Relaxed structures from a DFT study of gaseous InMe2(NSi2H6); name: (disilylamido)dimethylindium

They can include metastable forms and fragments. An ion may have rearranged or come apart. Learned potentials proposed many of the starting structures.

The neutral form of InMe2(NSi2H6) (2 C, 12 H, 1 In, 1 N and 2 Si atoms, singlet), relaxed in ωB97X-D3(BJ):
18
pbc="F F F"
In -0.752 -0.421 0.628
C -2.153 1.048 1.272
H -2.889 0.641 1.979
H -1.617 1.881 1.753
H -2.685 1.455 0.398
C -0.451 -2.507 0.93
H -1.145 -2.926 1.672
H 0.582 -2.686 1.264
H -0.588 -3.038 -0.025
Si 1.897 -0.671 -1.196
N 0.694 0.392 -0.611
Si 0.599 2.07 -0.914
H 1.291 -1.844 -1.892
H 2.806 0.019 -2.151
H 2.732 -1.236 -0.094
H -0.72 2.445 -1.504
H 0.728 2.871 0.34
H 1.67 2.509 -1.85

The cation of InMe2(NSi2H6) (2 C, 12 H, 1 In, 1 N and 2 Si atoms, charge +1, doublet), relaxed in ωB97X-D3(BJ):
18
pbc="F F F"
In -0.954 -0.534 0.818
C -1.605 1.18 1.842
H -2.363 0.926 2.594
H -0.748 1.66 2.337
H -2.039 1.89 1.121
C -0.861 -2.559 0.271
H -1.623 -3.146 0.8
H 0.135 -2.957 0.519
H -1.018 -2.653 -0.814
Si 2.279 -0.308 -0.444
N 0.635 0.353 -0.543
Si 0.147 1.664 -1.634
H 2.256 -1.396 -1.454
H 3.259 0.751 -0.765
H 2.435 -0.844 0.928
H -1.299 1.475 -1.896
H 0.397 2.879 -0.819
H 0.968 1.619 -2.863

The anion of InMe2(NSi2H6) (2 C, 12 H, 1 In, 1 N and 2 Si atoms, charge -1, doublet), relaxed in ωB97X-D3(BJ):
18
pbc="F F F"
In -0.177 -0.219 1.395
C -2.06 0.939 1.276
H -2.755 0.622 2.072
H -1.886 2.022 1.38
H -2.543 0.759 0.299
C -0.462 -2.37 0.96
H -1.084 -2.839 1.742
H 0.496 -2.912 0.911
H -0.976 -2.486 -0.011
Si 1.881 -0.659 -1.161
N 0.917 0.48 -0.388
Si 0.574 2.04 -0.905
H 1.137 -1.665 -1.993
H 2.867 -0.035 -2.11
H 2.689 -1.476 -0.202
H -0.735 2.202 -1.624
H 0.515 3.023 0.223
H 1.603 2.573 -1.865

The neutral form of InMe(NSi2H6) (1 C, 9 H, 1 In, 1 N and 2 Si atoms, doublet), relaxed in ωB97X-D3(BJ):
14
pbc="F F F"
In -1.657 0.071 -0.649
C -2.546 0.289 1.337
H -3.602 0.581 1.267
H -1.973 1.052 1.885
H -2.457 -0.677 1.858
Si 1.261 -0.215 0.85
N 0.423 -0.073 -0.642
Si 1.299 -0.064 -2.118
H 1.77 1.092 1.358
H 2.434 -1.127 0.723
H 0.349 -0.767 1.892
H 2.432 0.907 -2.078
H 1.88 -1.396 -2.452
H 0.388 0.326 -3.232

The cation of InMe(NSi2H6) (1 C, 9 H, 1 In, 1 N and 2 Si atoms, charge +1, singlet), relaxed in ωB97X-D3(BJ):
14
pbc="F F F"
In -0.986 0.099 0.341
C -2.929 0.296 1.025
H -3.563 0.619 0.187
H -2.945 1.049 1.826
H -3.269 -0.676 1.408
Si 2.012 -0.27 0.981
N 0.833 -0.085 -0.3
Si 1.012 -0.037 -2.041
H 2.972 0.855 0.987
H 2.697 -1.577 0.889
H 1.162 -0.224 2.217
H 1.838 1.118 -2.453
H 1.562 -1.311 -2.549
H -0.397 0.142 -2.518

The anion of InMe(NSi2H6) (1 C, 9 H, 1 In, 1 N and 2 Si atoms, charge -1, singlet), relaxed in ωB97X-D3(BJ):
14
pbc="F F F"
In 0.052 0.582 -2.011
C -1.706 -0.856 -1.84
H -2.131 -1.024 -2.848
H -1.425 -1.84 -1.421
H -2.509 -0.445 -1.199
Si 1.919 1.382 0.642
N 0.592 0.445 0.206
Si -0.27 -0.578 1.227
H 3.208 0.986 -0.021
H 1.768 2.839 0.317
H 2.215 1.337 2.117
H -0.197 -2.032 0.863
H 0.218 -0.522 2.652
H -1.735 -0.275 1.315
